Relaxed structures: amorphous Ge39Sb19Te22Se20

A learned potential made each cell by melting and quenching, and DFT then relaxed it at 0 K.

A cell of the glass, with its volume free (Ge37Sb18Se19Te21), relaxed in r2SCAN+rVV10:
95
Lattice="14.0306 0 0 0 14.0306 0 0 0 14.0306" pbc="T T T"
Se 1.659 0.971 0.48
Sb 8.282 13.535 0.623
Ge 4.883 2.772 0.983
Sb 9.363 10.871 0.974
Te 12.482 4.211 1.158
Te 8.425 5.957 1.16
Ge 10.692 2.282 1.29
Te 5.342 12.85 1.324
Ge 8.436 3.306 1.598
Sb 4.409 5.336 1.585
Se 2.424 8.131 1.735
Sb 11.958 11.842 1.794
Sb 13.993 9.123 2.225
Se 6.097 8.901 2.47
Ge 5.372 1.144 2.738
Ge 11.107 6.815 2.904
Se 1.834 4.149 3.089
Se 13.692 0.733 3.163
Sb 11.056 0.405 3.274
Sb 3.742 9.838 3.297
Ge 13.755 3.145 3.376
Sb 7.775 1.887 3.744
Se 13.341 7.294 3.94
Se 3.33 0.858 3.985
Ge 7.683 9.82 4.007
Te 7.965 12.502 4.033
Se 0.968 11.168 4.167
Ge 9.888 8.581 4.303
Te 10.385 4.748 4.596
Te 6.393 5.771 4.644
Se 10.952 10.711 4.657
Ge 3.323 3.286 4.852
Te 3.383 8.165 5.591
Se 4.701 11.913 5.622
Ge 7.915 3.865 5.675
Ge 12.933 3.377 5.759
Ge 11.509 1.291 5.936
Ge 1.256 12.888 5.91
Ge 0.734 9.444 6.019
Ge 3.657 0.063 6.419
Te 6.936 9.428 6.561
Ge 12.376 10.582 6.606
Ge 7.031 12.509 6.62
Te 1.401 2.529 6.671
Ge 9.298 8.259 6.73
Te 6.231 1.231 6.848
Ge 5.937 6.641 7.093
Te 12.866 13.27 7.08
Ge 3.997 10.294 7.458
Se 13.118 7.199 7.675
Se 1.657 11.191 7.725
Te 9.932 1.922 7.885
Sb 12.086 4.817 7.935
Sb 2.029 5.386 7.864
Te 4.637 4.279 8.193
Te 8.589 6.204 8.245
Te 10.418 9.968 8.439
Ge 9.013 13.43 8.909
Se 4.903 12.679 9.238
Ge 5.347 1.11 9.472
Sb 0.297 3.822 9.544
Ge 7.619 8.342 9.678
Te 2.881 7.691 9.822
Ge 11.894 7.897 9.783
Se 11.197 13.289 10.076
Sb 13.655 10.029 10.339
Se 7.755 1.094 10.457
Ge 5.427 7.195 10.468
Te 7.51 11.325 10.923
Se 1.5 13.614 10.858
Sb 5.77 4.559 11.043
Sb 11.497 2.642 11.155
Sb 3.429 11.896 11.266
Te 13.6 5.79 11.446
Sb 3.03 3.685 11.54
Te 9.328 4.332 11.491
Ge 11.732 11.449 11.529
Te 8.916 8.023 12.104
Ge 7.144 13.561 12.212
Ge 9.586 10.551 12.368
Ge 2.583 7.669 12.557
Ge 0.664 9.322 12.691
Ge 13.688 3.384 12.773
Te 5.188 8.347 12.914
Ge 4.763 13.631 12.859
Sb 10.638 0.796 13.128
Ge 0.747 13.295 13.103
Ge 3.558 1.708 13.246
Ge 10.456 5.96 13.253
Ge 12.402 12.883 13.441
Ge 6.127 5.779 13.619
Se 6.991 2.595 13.801
Sb 2.161 5.305 13.777
Se 1.682 11.189 13.945
Se 12.971 8.226 13.954

A cell of the glass, with its volume free (Ge41Sb20Se21Te23), relaxed in r2SCAN+rVV10:
105
Lattice="14.5143 0 0 0 14.5143 0 0 0 14.5143" pbc="T T T"
Ge 1.914 14.016 0.027
Te 0.014 3.668 0.318
Te 7.801 6.358 0.472
Te 1.971 8.336 0.637
Ge 11.537 12.841 0.61
Se 3.716 5.062 0.699
Ge 5.89 3.769 1.135
Te 3.725 12.045 1.088
Ge 12.689 0.442 1.173
Te 4.23 1.494 1.276
Ge 10.037 5.474 1.498
Se 13.385 9.493 1.537
Se 7.954 14.376 1.52
Sb 10.962 2.77 1.623
Ge 7.219 9.509 2.071
Se 5.025 8.208 2.278
Te 10.108 11.568 2.421
Sb 0.267 0.02 2.758
Ge 6.426 6.112 2.819
Te 13.842 6.372 2.814
Sb 1.044 2.801 2.948
Ge 9.253 1.245 3.02
Ge 11.649 9.503 3.205
Ge 10.558 7.182 3.304
Te 7.778 3.264 3.836
Te 6.543 11.373 3.888
Te 1.895 9.664 4.045
Sb 13.069 3.921 4.087
Te 8.167 7.958 4.104
Sb 5.29 14.478 4.199
Ge 4.28 8.451 4.655
Ge 0.871 7.225 4.784
Se 13.392 11.84 4.914
Ge 12.97 14.228 4.851
Sb 3.225 5.926 4.988
Sb 10.211 14.271 5.101
Sb 5.342 2.669 5.186
Se 11.021 6.025 5.391
Te 2.79 13.954 5.457
Sb 11.134 10.684 5.665
Ge 5.114 10.566 5.942
Sb 1.452 2.069 5.999
Te 10.222 2.336 6.321
Se 14.338 4.512 6.38
Te 6.954 13.752 6.522
Ge 1.354 10.076 6.65
Te 6.923 5.403 6.771
Ge 9.191 7.035 6.839
Ge 14.448 8.103 6.926
Sb 14.061 0.354 7.365
Te 7.224 9.551 7.493
Ge 0.289 12.134 7.457
Sb 6.665 1.855 7.635
Ge 3.046 5.6 7.663
Sb 11.998 8.769 7.652
Te 11.017 12.757 7.983
Te 3.297 9.088 8.11
Ge 3.848 13.032 8.117
Ge 11.982 1.849 8.166
Ge 2.58 3.15 8.168
Ge 13.098 4.047 8.452
Ge 5.284 6.106 8.655
Ge 8.184 11.797 8.915
Sb 4.178 1.18 9.032
Sb 1.341 7.169 9.021
Ge 9.729 5.777 9.076
Sb 12.946 11.068 9.168
Se 1.772 12.528 9.485
Ge 6.325 8.18 9.58
Se 9.024 3.573 9.869
Ge 0.692 0.203 10.047
Te 0.669 3.535 9.986
Te 12.257 6.015 10.014
Te 5.817 12.335 10.324
Sb 10.934 0.79 10.385
Se 9.408 10.083 10.433
Se 5.226 4.681 10.629
Se 8.271 7.009 10.841
Se 13 13.807 11.057
Ge 5.468 9.954 11.227
Ge 7.505 4.659 11.396
Ge 4.207 1.964 11.704
Se 3.152 9.66 11.709
Se 6.641 1.347 12.16
Sb 11.79 2.919 12.159
Se 2.077 5.992 12.218
Te 13.363 8.819 12.152
Se 3.432 14.096 12.427
Ge 10.911 7.534 12.534
Se 8.561 13.028 12.468
Ge 8.728 10.625 12.608
Te 0.467 12.01 13.239
Sb 13.863 1.196 13.343
Se 6.606 9.712 13.296
Ge 2.461 3.76 13.489
Ge 7.446 3.243 13.556
Ge 3.901 7.075 13.604
Ge 0.156 6.819 13.722
Ge 9.805 2.187 13.785
Ge 2.492 10.543 13.857
Se 10.09 9.371 14.148
Ge 12.481 10.6 14.085
Sb 5.521 14.073 14.084
Ge 9.647 14.205 14.249
Se 11.644 5.912 14.267

A cell of the glass, with its volume free (Ge37Sb18Se19Te21), relaxed in r2SCAN+rVV10:
95
Lattice="14.1152 0 0 0 14.1152 0 0 0 14.1152" pbc="T T T"
Te 10.812 3.758 0.335
Ge 11.021 11.802 0.355
Te 1.892 1.899 0.53
Se 3.253 11.908 0.474
Ge 1.742 5.952 0.688
Ge 8.899 5.472 0.965
Ge 9.406 7.957 0.954
Ge 3.246 9.257 1.126
Se 10.289 13.995 1.085
Sb 7.423 11.504 1.263
Sb 12.621 0.877 1.85
Sb 6.233 9.042 2.141
Sb 13.846 7.043 2.196
Ge 5.329 3.906 2.275
Sb 3.818 6.181 2.39
Se 1.034 9.231 2.442
Se 13.901 12.824 2.379
Se 6.223 0.127 2.489
Sb 12.19 10.801 2.616
Te 7.718 4.645 3.15
Te 10.366 8.015 3.425
Ge 5.094 1.843 3.718
Te 4.415 10.636 3.818
Se 9.981 11.679 3.849
Te 2.781 0.709 3.902
Sb 0.85 2.92 3.928
Ge 9.554 0.088 4.007
Sb 6.615 12.454 4.403
Se 11.862 0.95 4.511
Sb 1.986 5.556 4.484
Sb 7.709 7.924 4.477
Te 12.342 4.839 4.689
Ge 10.326 3.008 4.984
Ge 2.997 8.486 5.2
Se 6.435 2.137 5.668
Se 12.637 8.399 6.039
Se 5.041 7.507 6.096
Sb 4.298 4.874 6.178
Ge 10.126 11.091 6.353
Te 7.51 10.028 6.506
Te 12.999 12.176 6.55
Sb 0.216 2.623 6.697
Te 3.087 12.004 6.727
Ge 6.436 14.011 6.697
Te 9.194 13.649 6.829
Ge 1.19 13.915 6.843
Ge 12.586 6.174 6.932
Te 8.385 6.016 6.962
Te 2.957 2.226 7.331
Ge 1.927 9.703 7.327
Te 10.442 2.718 7.682
Ge 13.559 9.852 7.769
Ge 10.578 5.258 8.121
Ge 0.185 5.003 8.346
Sb 2.889 5.454 8.612
Ge 7.692 8.117 8.552
Ge 12.548 13.874 8.735
Ge 5.195 12.527 8.845
Ge 7.11 1.187 9.265
Se 0.874 13.593 9.347
Te 6.129 4.798 9.357
Sb 4.605 7.753 9.38
Se 2.375 9.355 9.755
Te 13.104 3.024 10.033
Sb 4.509 0.747 10.226
Ge 1.761 1.777 10.185
Te 9.984 8.398 10.152
Ge 12.722 9.354 10.236
Te 11.375 11.85 10.254
Se 0.183 6.556 10.417
Se 7.507 13.053 10.38
Ge 10.234 5.79 10.533
Ge 3.68 11.326 10.583
Ge 8.058 4.711 11.132
Se 8.578 2.31 11.241
Sb 3.725 4.108 11.245
Ge 4.206 6.711 11.823
Ge 13.845 4.703 11.879
Se 5.316 10.112 11.926
Ge 6.042 13.836 12.156
Ge 1.367 0.552 12.425
Ge 2.132 12.259 12.44
Ge 12.535 12.319 12.594
Ge 11.651 5.434 12.653
Se 0.237 10.809 12.675
Se 13.057 0.493 12.793
Te 2.142 7.913 13.036
Ge 1.747 4.09 13.208
Te 9.014 10.791 13.17
Se 6.049 7.16 13.316
Ge 7.168 5.066 13.378
Sb 7.634 1.388 13.568
Ge 5.484 11.842 13.565
Sb 5.383 3.172 13.803
Te 11.928 7.764 13.908

A cell of the glass, with its volume free (Ge41Sb20Se21Te23), relaxed in r2SCAN+rVV10:
105
Lattice="14.5786 0 0 0 14.5786 0 0 0 14.5786" pbc="T T T"
Se 12.375 13.522 0.096
Te 9.71 7.49 0.169
Ge 10.034 12.99 0.32
Ge 2.133 1.847 0.454
Ge 2.354 7.553 0.487
Ge 7.846 1.882 0.627
Ge 8.307 4.303 0.687
Sb 12.336 6.098 0.709
Ge 5.984 7.428 0.779
Sb 0.139 3.912 0.964
Ge 10.697 4.014 0.977
Ge 12.737 11.332 1.06
Sb 3.459 10.95 1.291
Se 10.419 10.996 1.648
Te 3.942 5.721 1.68
Se 0.853 8.973 1.695
Se 6.625 13.125 1.86
Ge 8.757 14.505 1.931
Te 2.428 14.241 2.006
Te 5.658 2.434 2.091
Sb 8.107 7.878 2.464
Ge 4.875 0.093 2.776
Te 13.577 2.156 2.957
Se 13.932 12.196 3.024
Te 7.841 5.136 3.104
Ge 11.191 3.286 3.307
Ge 12.619 6.546 3.415
Se 11.694 8.782 3.478
Ge 12.254 13.926 3.937
Sb 4.12 9.765 4.012
Te 0.529 6.622 4.226
Te 2.565 3.151 4.342
Ge 0.071 10.15 4.445
Te 9.854 1.53 4.759
Se 11.343 5.123 4.851
Te 6.4 11.069 4.856
Te 10.039 12.066 4.913
Te 2.294 11.586 5.224
Te 5.004 0.121 5.376
Ge 2.212 0.593 5.404
Te 5.539 5.986 5.592
Ge 11.408 9.859 5.633
Ge 0.773 4.487 5.74
Se 13.664 14.463 5.913
Ge 3.326 7.422 6.159
Sb 7.628 2.519 6.285
Se 13.434 10.538 6.62
Ge 4.071 3.408 6.688
Sb 13.299 3.146 6.849
Sb 7.575 8.836 7.128
Ge 8.903 12.714 7.194
Te 10.344 8.184 7.331
Sb 6.219 12.31 7.642
Ge 8.672 0.512 7.837
Se 2.593 1.426 7.837
Te 2.305 5.313 7.764
Te 8.864 4.582 7.945
Ge 6.848 6.338 7.857
Ge 12.421 13.673 7.872
Te 12.895 5.735 8.022
Se 4.244 8.776 8.038
Sb 2.05 10.162 8.113
Te 10.997 1.425 8.745
Ge 0.467 2.21 8.754
Ge 7.462 10.496 9.254
Ge 9.657 11.704 9.344
Se 3.067 12.178 9.38
Sb 5.634 2.771 9.489
Sb 11.733 10.008 9.615
Se 7.173 14.36 9.636
Sb 5.209 5.601 9.837
Te 14.272 14.49 9.78
Te 0.88 8.638 10.455
Sb 13.42 5.9 10.74
Sb 8.278 3.196 10.76
Sb 0.922 3.872 10.927
Se 8.562 7.631 10.976
Ge 9.23 13.554 10.995
Ge 11.631 0.121 11.08
Se 3.736 1.933 11.057
Ge 6.819 9.324 11.4
Ge 7.331 5.64 11.48
Ge 3.567 11.207 11.513
Se 12.912 11.604 11.568
Sb 2.937 6.232 11.778
Ge 4.366 8.794 11.837
Te 11.06 4.708 11.917
Ge 11.94 2.289 12.422
Te 5.109 13.169 12.38
Sb 11.087 9.859 12.45
Ge 0.103 10.1 12.501
Ge 9.269 11.856 12.849
Se 7.214 1.61 12.872
Se 1.763 11.735 13.003
Ge 14.274 2.736 13.081
Se 0.797 0.645 13.408
Sb 4.503 2.031 13.598
Se 0.926 6.397 13.588
Ge 4.412 4.75 13.714
Ge 6.738 5.599 13.839
Sb 7.595 10.101 13.895
Ge 4.261 8.916 14.316
Se 10.921 1.842 14.549
Ge 13.529 9.084 14.577
Ge 5.636 11.843 14.558

A cell of the glass, with its volume free (Ge37Sb18Se19Te21), relaxed in r2SCAN+rVV10:
95
Lattice="14.092 0 0 0 14.092 0 0 0 14.092" pbc="T T T"
Se 0.694 0.02 0.007
Sb 11.172 1.307 0.109
Te 8.559 2.521 0.155
Ge 13.097 5.095 0.17
Te 5.875 5.208 0.185
Ge 13.964 11.72 0.341
Te 1.611 4.887 0.507
Ge 4.949 10.777 0.552
Te 9.346 8.413 0.989
Se 13.269 8.837 1.018
Sb 2.342 7.559 1.124
Ge 8.681 5.15 1.245
Te 2.106 10.917 1.827
Ge 4.811 6.88 1.967
Se 6.02 8.97 2.001
Sb 1.581 1.103 2.133
Sb 11.6 5.056 2.39
Sb 9.879 12.263 2.361
Ge 12.616 12.249 2.508
Ge 11.534 2.174 2.624
Sb 7.18 1.965 2.817
Sb 11.602 8.101 2.844
Te 5.73 12.566 2.803
Ge 3.056 13.019 3
Ge 13.276 0.474 3.238
Ge 9.561 0.733 3.28
Te 3.713 3.806 3.381
Sb 14.079 4.543 3.871
Sb 7.893 4.559 3.995
Ge 5.446 5.698 4.013
Te 0.272 7.319 4.242
Sb 5.84 10.033 4.561
Ge 1.95 9.92 4.725
Te 13.315 10.749 4.673
Te 8.342 8.607 4.892
Se 5.986 1.065 5.325
Ge 9.255 11.21 5.428
Te 2.976 12.386 5.619
Se 13.449 0.74 5.676
Ge 4.36 2.812 5.674
Se 10.765 3.644 5.65
Se 9.426 0.265 5.787
Ge 12.898 4.755 6.265
Sb 4.634 6.942 6.256
Se 2.581 1.472 6.464
Ge 11.34 1.526 6.477
Sb 12.294 7.375 6.484
Te 6.908 11.857 6.828
Se 1.76 5.238 6.918
Sb 0.39 12.245 7.038
Sb 7.806 4.224 7.203
Ge 7.281 7.414 7.162
Ge 7.543 1.399 7.265
Ge 5.151 4.482 7.278
Te 11.088 10.829 7.407
Se 1.643 9.825 7.484
Ge 1.721 2.753 8.29
Ge 13.483 3.527 8.315
Ge 0.006 8.247 8.277
Ge 7.232 9.719 8.32
Te 10.145 7.143 8.844
Te 11.68 1.681 9.027
Ge 1.405 6.332 8.974
Ge 3.812 3.708 9.224
Ge 9.346 10.682 9.337
Sb 3.55 13.521 9.483
Te 0.946 0.435 9.632
Ge 6.765 13.659 9.568
Se 5.382 9.776 9.877
Se 7.396 4.258 9.985
Sb 5.96 6.565 10.028
Se 13.631 5.141 10.065
Te 9.364 13.174 10.168
Ge 9.91 4.78 10.272
Ge 13.073 9.297 10.283
Se 13.854 11.54 10.288
Ge 4.368 1.754 10.597
Ge 10.633 9.026 10.654
Sb 3.268 5.711 10.877
Ge 6.041 11.751 11.166
Ge 12.242 13.018 11.428
Se 6.483 1.144 11.578
Se 0.358 8.047 11.837
Te 3.618 12.424 12.129
Se 9.291 5.775 12.457
Te 12.545 3.136 12.616
Se 3.318 2.19 12.665
Sb 6.568 7.473 12.725
Ge 10.442 7.821 12.802
Te 3.842 8.534 12.927
Se 11.327 11.377 12.952
Te 7.456 10.905 13.237
Ge 12.771 7.342 13.34
Ge 4.836 0.453 13.522
Ge 9.466 12.91 13.661

A cell of the glass, with its volume free (Ge41Sb20Se21Te23), relaxed in r2SCAN+rVV10:
105
Lattice="14.626 0 0 0 14.626 0 0 0 14.626" pbc="T T T"
Ge 9.563 2.416 0.089
Se 12.052 9.179 0.243
Ge 6.189 9.397 0.159
Sb 4.233 0.539 0.338
Se 10.819 5.764 0.526
Se 8.531 0.324 0.682
Se 7.091 6.086 0.905
Te 11.958 1.921 0.958
Sb 2.59 6.315 0.973
Ge 10.593 13.06 1.148
Ge 9.873 9.133 1.248
Ge 12.581 11.369 1.163
Ge 8.876 4.537 1.3
Ge 6.405 14.053 1.439
Se 9.016 11.247 1.986
Se 6.079 3.026 2.133
Ge 1.285 11.984 2.052
Sb 14.118 7.082 2.394
Sb 4.647 8.919 2.427
Sb 3.903 11.7 2.516
Te 2.509 3.625 2.682
Ge 11.558 6.43 2.692
Te 1.012 14.553 2.781
Se 10.138 8.197 3.425
Ge 0.401 4.872 3.647
Te 13.986 10.883 3.611
Ge 4.844 4.646 3.717
Ge 9.017 4.369 3.818
Se 6.209 14.097 3.852
Se 11.936 14.621 3.999
Ge 6.665 1.798 4.073
Se 13.855 2.895 4.202
Se 8.993 2.027 4.417
Se 11.291 4.801 4.366
Ge 13.923 13.448 4.377
Ge 2.903 1.137 4.836
Sb 6.186 9.317 4.945
Te 2.545 7.842 4.979
Ge 0.908 5.998 5.709
Te 8.176 5.868 5.821
Sb 10.438 13.568 5.845
Ge 0.813 2.308 5.914
Te 5.138 2.912 5.877
Sb 5.392 6.701 6.022
Se 13.679 7.523 6.093
Se 2.217 11.405 6.059
Ge 2.843 13.711 6.6
Sb 9.439 10.247 6.675
Ge 4.352 10.471 6.679
Se 14.475 13.445 6.697
Sb 12.146 11.293 6.862
Ge 7.447 13.828 6.962
Ge 13.578 1.078 7.232
Se 1.563 4.245 7.186
Ge 11.092 0.702 7.781
Ge 12.09 6.851 7.825
Sb 9.837 3.142 7.931
Te 5.105 12.743 7.879
Te 12.407 4.232 8.084
Sb 9.501 7.903 8.317
Se 8.631 12.074 8.421
Sb 6.434 7.952 8.524
Ge 0.171 9.309 8.534
Sb 2.185 7.402 8.556
Ge 4.105 9.158 8.788
Ge 2.323 0.01 8.946
Se 3.932 1.824 9.032
Te 7.529 0.716 9.181
Ge 10.375 13.687 9.531
Te 0.135 1.398 9.567
Te 12.336 11.942 9.577
Te 13.133 7.764 10.116
Te 6.589 4.014 10.155
Ge 9.133 3.56 10.556
Ge 6.423 6.509 10.797
Sb 9.681 9.397 10.873
Te 1.202 10.65 10.882
Sb 4.109 10.673 10.993
Te 0.708 4.726 11.07
Ge 2.028 6.986 11.158
Ge 3.658 1.618 11.388
Se 7.275 10.428 11.368
Sb 6.832 13.362 11.397
Se 12.047 2.032 11.459
Te 2.597 13.855 11.477
Se 10.157 5.443 11.665
Ge 9.424 13.987 11.844
Ge 13.753 0.122 11.852
Ge 8.554 7.233 11.996
Ge 4.308 6.611 12.07
Ge 9.755 1.821 12.248
Ge 0.417 8.492 12.447
Ge 2.285 3.353 12.559
Te 5.917 1.369 12.801
Ge 4.496 8.852 13.015
Te 10.759 12.186 13.156
Ge 13.031 3.393 13.592
Te 0.578 1.726 13.788
Sb 4.225 4.674 13.894
Sb 6.774 11.959 14.287
Sb 3.858 12.358 14.285
Ge 8.163 7.928 14.421
Te 2.278 9.009 14.418
Te 0.085 12.014 14.351
Te 14.567 5.805 14.535
